Relaxed structures: Ag2GeTe3

One point defect at a time was put into Ag2GeTe3: Ag-on-Ge antisite; Te-on-Ge antisite; Ag interstitial. The perfect cell has 30 atoms. Its lattice was held, and the atoms relaxed.

Ag2GeTe3 (Cm), relaxed in PBEsol:
{"group": "Cm", "cell": {"a": 7.661, "b": 13.104, "c": 4.455, "beta": 125.55}, "sites": [["Ag", "4b", 0.4993, 0.164, 0.9989], ["Ge", "2a", 0.4759, 0.5, 0.9765], ["Te", "2a", 0.2265, 0, 0.7276], ["Te", "4b", 0.2468, 0.3345, 0.7463]]}

A neutral Ag-on-Ge antisite in Ag2GeTe3 (Cm), 30-atom cell, relaxed in PBEsol:
30
Lattice="-6.6818 -6.552 -3.1166 -6.6818 6.552 -3.1166 8.909 0 -6.2332" pbc="T T T"
Te -2.161 0 -11.004
Ag -2.131 -2.159 -9.337
Ag -2.131 2.159 -9.337
Te -4.434 -2.134 -7.889
Te -4.434 2.134 -7.889
Te 0.073 -2.202 -7.77
Te 4.467 -2.171 -7.808
Te 0.073 2.202 -7.77
Te 4.467 2.171 -7.808
Ge -8.969 0 -6.358
Ge -4.435 0 -6.397
Ge 0.014 0 -6.374
Ag -4.538 -4.324 -6.289
Ge 4.456 0 -6.342
Ag -4.538 4.324 -6.289
Ag -0.055 -4.45 -6.206
Ag -0.055 4.45 -6.206
Te -6.683 0 -4.842
Te -2.221 0 -4.775
Te 2.214 0 -4.775
Te 6.612 0 -4.822
Te -6.703 -4.355 -4.717
Te -2.309 -4.398 -4.721
Te -6.703 4.355 -4.717
Te -2.309 4.398 -4.721
Ag -6.65 -2.151 -3.159
Ag -6.65 2.151 -3.159
Ag -2.216 -2.209 -3.135
Ag -2.216 2.209 -3.135
Ag 0.031 0 -0.061

A neutral Te-on-Ge antisite in Ag2GeTe3 (Cm), 30-atom cell, relaxed in PBEsol:
30
Lattice="-6.6818 -6.552 -3.1166 -6.6818 6.552 -3.1166 8.909 0 -6.2332" pbc="T T T"
Te -4.422 0 -12.362
Te -1.757 0 -10.899
Ag -2.183 -2.2 -9.331
Ag -2.183 2.2 -9.331
Te -4.472 -2.15 -7.899
Te -4.472 2.15 -7.899
Te 0.052 -2.191 -7.805
Te 4.423 -2.162 -7.82
Te 0.052 2.191 -7.805
Te 4.423 2.162 -7.82
Ge -4.404 0 -6.466
Ge -8.756 0 -6.435
Ge -0.019 0 -6.439
Ge 4.242 0 -6.424
Ag -4.404 -4.351 -6.301
Ag -4.404 4.351 -6.301
Ag -0.086 -4.389 -6.22
Ag -0.086 4.389 -6.22
Te -6.576 0 -4.861
Te -2.219 0 -4.864
Te 2.118 0 -4.798
Te -6.65 -4.374 -4.742
Te 6.198 0 -4.715
Te -6.65 4.374 -4.742
Te -2.263 -4.328 -4.626
Te -2.263 4.328 -4.626
Ag -6.675 -2.142 -3.18
Ag -6.675 2.142 -3.18
Ag -2.24 -2.071 -3.085
Ag -2.24 2.071 -3.085

A neutral Ag interstitial in Ag2GeTe3 (Cm), 30-atom cell, relaxed in PBEsol:
31
Lattice="-6.6818 -6.552 -3.1166 -6.6818 6.552 -3.1166 8.909 0 -6.2332" pbc="T T T"
Te -2.325 0.104 -11.154
Ag -2.181 2.189 -9.4
Ag -2.249 -1.968 -9.322
Te 0.132 -1.971 -8.001
Te 0.065 2.346 -7.885
Te -4.392 2.477 -7.851
Te 4.545 -2.075 -7.805
Te 4.569 2.355 -7.8
Te -4.381 -2.053 -7.638
Ag 0.173 -4.197 -6.453
Ge 0.139 0.159 -6.508
Ge -4.286 0.268 -6.486
Ge 4.448 0.143 -6.441
Ge 8.751 0.073 -6.295
Ag -4.417 4.742 -6.307
Ge -8.711 0.127 -6.083
Ag 0.1 4.443 -6.125
Ag -4.337 -5.871 -5.057
Ag -4.347 -2.997 -5.012
Te -2.08 0.136 -4.942
Te 2.273 0.425 -4.87
Te -6.763 -4.407 -4.793
Te 6.542 0.045 -4.757
Te -6.301 0.182 -4.772
Te -6.693 4.545 -4.763
Te -1.966 -4.397 -4.685
Te -2.19 4.657 -4.673
Ag -6.491 -2.118 -3.276
Ag -2.228 -2.042 -3.256
Ag -2.285 2.315 -3.33
Ag -6.569 2.365 -3.127
